Relaxed point defects in Ga4V2O9 (C2/m)

Each is one defect in a periodic cell, named by the atoms that it adds and removes. Nearby atoms may have rearranged, and its site needn't be the most stable one. Unless it was free, the lattice is the bulk crystal's, which may come from another functional.

One V vacancy (Ga32O72V15, net moment 1 μB), relaxed in r2SCAN+U:
119
Lattice="0 9.2083 0 -2.765 0 11.3833 15.0664 0 -11.365" pbc="T T T"
Ga 13.71 3.065 -10.173
Ga 13.68 6.115 -10.191
Ga 13.704 9.204 -10.182
O 14.691 4.606 -9.934
O 12.374 3.088 -8.869
O 12.378 6.131 -8.864
O 12.362 9.205 -8.917
V 12.204 1.522 -7.485
V 12.193 7.694 -7.482
Ga 12.198 4.599 -7.424
O 11.853 0.006 -6.264
O 11.835 3.087 -6.272
O 11.868 6.121 -6.275
O 9.397 1.525 -5.07
O 9.39 4.659 -5.081
O 9.375 7.709 -5.102
Ga 6.129 7.706 -4.564
Ga 12.272 0.002 -4.493
Ga 12.28 3.082 -4.5
Ga 6.14 4.624 -4.482
Ga 12.278 6.123 -4.499
O 7.08 3.071 -4.265
O 7.114 0.02 -4.238
O 13.257 1.54 -4.186
O 13.269 4.603 -4.183
O 7.108 6.168 -4.209
O 13.24 7.667 -4.183
Ga 9.026 0.003 -3.935
V 9.022 3.063 -3.884
V 9.044 6.121 -3.872
O 10.932 0.007 -3.211
O 4.806 1.517 -3.171
O 10.954 3.098 -3.173
O 4.786 4.615 -3.226
O 10.962 6.106 -3.16
O 4.813 7.705 -3.211
O 8.876 1.496 -2.477
O 8.878 7.697 -2.488
O 8.9 4.578 -2.438
Ga 4.654 0.002 -1.776
V 10.795 1.526 -1.796
V 4.653 3.082 -1.804
V 4.661 6.13 -1.811
V 10.789 7.685 -1.8
Ga 10.791 4.593 -1.742
O 6.58 3.056 -1.457
O 6.585 6.121 -1.443
O 6.559 9.186 -1.444
Ga 7.548 1.505 -1.16
Ga 7.561 7.67 -1.157
Ga 7.575 4.583 -1.143
O 4.288 1.5 -0.596
O 10.479 3.062 -0.568
O 4.288 4.593 -0.575
O 10.46 6.117 -0.574
O 4.287 7.68 -0.605
O 10.478 9.183 -0.557
O 8.004 1.504 0.611
O 1.876 3.049 0.626
O 8.026 4.577 0.619
O 1.773 6.203 0.616
O 8.022 7.679 0.62
O 1.756 9.162 0.627
Ga 4.784 1.504 1.161
Ga 4.742 4.599 1.208
Ga 4.765 7.663 1.162
O -0.333 1.514 1.451
O 5.718 3.057 1.474
O 5.756 6.135 1.458
O -0.356 7.656 1.504
O 5.751 9.181 1.474
Ga 7.676 0.002 1.787
V 7.664 3.081 1.842
Ga 1.522 4.601 1.839
V 7.673 6.145 1.841
V 1.541 7.685 1.781
V 1.598 1.624 1.883
O 3.322 1.316 2.319
O 3.361 4.859 2.379
O 3.335 7.667 2.404
O 1.223 3.063 3.047
O 7.526 1.491 3.197
O 7.555 4.641 3.245
O 1.324 6.151 3.197
O 7.495 7.718 3.221
O 1.326 9.197 3.16
V 3.232 5.996 3.928
Ga 3.239 0.092 3.996
O 5.151 0.046 4.209
O -0.929 1.538 4.243
O 5.233 3.096 4.246
O -0.941 4.583 4.229
O 5.158 6.147 4.195
O -0.946 7.692 4.228
Ga 0.066 0.011 4.533
Ga 6.148 1.594 4.516
Ga 0.101 3.063 4.521
Ga 6.168 4.586 4.514
Ga -0.008 6.134 4.539
Ga 6.125 7.711 4.516
O 2.956 7.656 5.012
O 2.602 1.339 5.169
O 2.829 4.91 5.156
O 0.489 3.1 6.306
O 0.451 6.122 6.302
O 0.404 9.174 6.321
Ga 3.311 1.53 6.795
Ga 0.123 4.608 7.447
V 0.127 1.529 7.515
V 0.109 7.686 7.526
O -0.016 0.007 8.949
O -0.036 3.104 8.891
O -0.039 6.112 8.896
O -2.334 1.53 9.94
O -2.346 7.668 9.916
O -2.344 4.588 9.964
Ga -1.347 3.065 10.208
Ga -1.373 6.128 10.189
Ga -1.36 9.198 10.202
